Relaxed crystal structures

Ca3Sc (P4/mmm), relaxed in r2SCAN:
{"group": "P4/mmm", "cell": {"a": 5.176, "c": 5.59}, "sites": [["Ca", "1a", 0, 0, 0], ["Ca", "2e", 0, 0.5, 0.5], ["Sc", "1c", 0.5, 0.5, 0]]}

Ca3Sc (Pbcm), relaxed in r2SCAN:
{"group": "Pbcm", "cell": {"a": 60.645, "b": 5.623, "c": 5.411}, "sites": [["Sc", "4d", 0.0137, 0.4216, 0.25], ["Sc", "4d", 0.0408, 0.9245, 0.25], ["Sc", "4d", 0.0668, 0.4397, 0.25], ["Ca", "4d", 0.1037, 0.984, 0.25], ["Ca", "4d", 0.1511, 0.4985, 0.25], ["Ca", "4d", 0.1977, 0, 0.25], ["Ca", "4d", 0.2442, 0.5, 0.25], ["Ca", "4d", 0.2907, 0, 0.25], ["Ca", "4d", 0.3372, 0.5, 0.25], ["Ca", "4d", 0.3837, 0, 0.25], ["Ca", "4d", 0.4302, 0.5, 0.25], ["Ca", "4d", 0.4767, 0, 0.25]]}

Ca3Sc (I-43m), relaxed in r2SCAN:
{"group": "I-43m", "cell": {"a": 10.659}, "sites": [["Sc", "8c", 0.1059, 0.1059, 0.1059], ["Ca", "24g", 0.3762, 0.3762, 0.1341]]}

Ca3Sc (P4/nmm), relaxed in r2SCAN:
{"group": "P4/nmm", "origin": 2, "cell": {"a": 3.843, "c": 62.024}, "sites": [["Sc", "2c", 0.25, 0.25, 0.0144], ["Sc", "2c", 0.25, 0.25, 0.9583], ["Sc", "2c", 0.25, 0.25, 0.0685], ["Ca", "2c", 0.25, 0.25, 0.8934], ["Ca", "2c", 0.25, 0.25, 0.1529], ["Ca", "2c", 0.25, 0.25, 0.8007], ["Ca", "2c", 0.25, 0.25, 0.2456], ["Ca", "2c", 0.25, 0.25, 0.7081], ["Ca", "2c", 0.25, 0.25, 0.3381], ["Ca", "2c", 0.25, 0.25, 0.6156], ["Ca", "2c", 0.25, 0.25, 0.4306], ["Ca", "2c", 0.25, 0.25, 0.5231]]}

Ca3Sc (Pbcm), relaxed in r2SCAN:
{"group": "Pbcm", "cell": {"a": 80.824, "b": 5.636, "c": 5.404}, "sites": [["Sc", "4d", 0.0102, 0.4195, 0.25], ["Sc", "4d", 0.0306, 0.9203, 0.25], ["Sc", "4d", 0.051, 0.4238, 0.25], ["Sc", "4d", 0.0705, 0.9388, 0.25], ["Ca", "4d", 0.0981, 0.4838, 0.25], ["Ca", "4d", 0.1336, 0.9985, 0.25], ["Ca", "4d", 0.1686, 0.5, 0.25], ["Ca", "4d", 0.2035, 0, 0.25], ["Ca", "4d", 0.2384, 0.5, 0.25], ["Ca", "4d", 0.2732, 0, 0.25], ["Ca", "4d", 0.3081, 0.5, 0.25], ["Ca", "4d", 0.343, 0, 0.25], ["Ca", "4d", 0.3779, 0.5, 0.25], ["Ca", "4d", 0.4128, 0, 0.25], ["Ca", "4d", 0.4477, 0.5, 0.25], ["Ca", "4d", 0.4826, 0, 0.25]]}

Ca3Sc (P312), relaxed in r2SCAN:
{"group": "P312", "cell": {"a": 6.724, "c": 46.867}, "sites": [["Sc", "1c", "1/3", "2/3", 0], ["Sc", "3j", 0.8338, 0.1662, 0], ["Sc", "2g", 0, 0, 0.0552], ["Sc", "6l", 0.4896, -0.0013, 0.0537], ["Ca", "6l", 0.6716, 0.001, 0.12], ["Ca", "2g", 0, 0, 0.19], ["Ca", "2h", "1/3", "2/3", 0.19], ["Ca", "2i", "2/3", "1/3", 0.1901], ["Ca", "6l", 0.3333, 0, 0.2591], ["Ca", "6l", 0.6666, 0, 0.3281], ["Ca", "2g", 0, 0, 0.3969], ["Ca", "2h", "1/3", "2/3", 0.3969], ["Ca", "2i", "2/3", "1/3", 0.3969], ["Ca", "6l", 0.3333, 0, 0.4656]]}

Ca3Sc (P312), no spin, relaxed in r2SCAN:
{"group": "P312", "cell": {"a": 6.725, "c": 46.843}, "sites": [["Sc", "1c", "1/3", "2/3", 0], ["Sc", "3j", 0.8336, 0.1664, 0], ["Sc", "2g", 0, 0, 0.0552], ["Sc", "6l", 0.4848, -0.0001, 0.0536], ["Ca", "6l", 0.6713, 0.0009, 0.1191], ["Ca", "2g", 0, 0, 0.1894], ["Ca", "2h", "1/3", "2/3", 0.1892], ["Ca", "2i", "2/3", "1/3", 0.1893], ["Ca", "6l", 0.3335, -0.0001, 0.2585], ["Ca", "6l", 0.6666, 0, 0.3276], ["Ca", "2g", 0, 0, 0.3966], ["Ca", "2h", "1/3", "2/3", 0.3966], ["Ca", "2i", "2/3", "1/3", 0.3966], ["Ca", "6l", 0.3334, 0, 0.4655]]}

Ca3Sc (P-3), relaxed in r2SCAN:
{"group": "P-3", "cell": {"a": 6.719, "c": 62.689}, "sites": [["Sc", "2d", "1/3", "2/3", 0.021], ["Sc", "6g", 0.8278, 0.1604, 0.0209], ["Sc", "2d", "2/3", "1/3", 0.0627], ["Sc", "6g", 0.1555, 0.3351, 0.0613], ["Ca", "6g", 0.3379, 0.3327, 0.1109], ["Ca", "2c", 0, 0, 0.1632], ["Ca", "2d", "1/3", "2/3", 0.1631], ["Ca", "2d", "2/3", "1/3", 0.163], ["Ca", "6g", 0.3334, 0, 0.2148], ["Ca", "6g", 0.6667, 0, 0.2665], ["Ca", "2c", 0, 0, 0.3182], ["Ca", "2d", "1/3", "2/3", 0.3182], ["Ca", "2d", "2/3", "1/3", 0.3182], ["Ca", "6g", 0.3333, 0, 0.3703], ["Ca", "2c", 0, 0, 0.4224], ["Ca", "2d", "1/3", "2/3", 0.4224], ["Ca", "2d", "2/3", "1/3", 0.4224], ["Ca", "6g", 0.6667, 0, 0.4742]]}
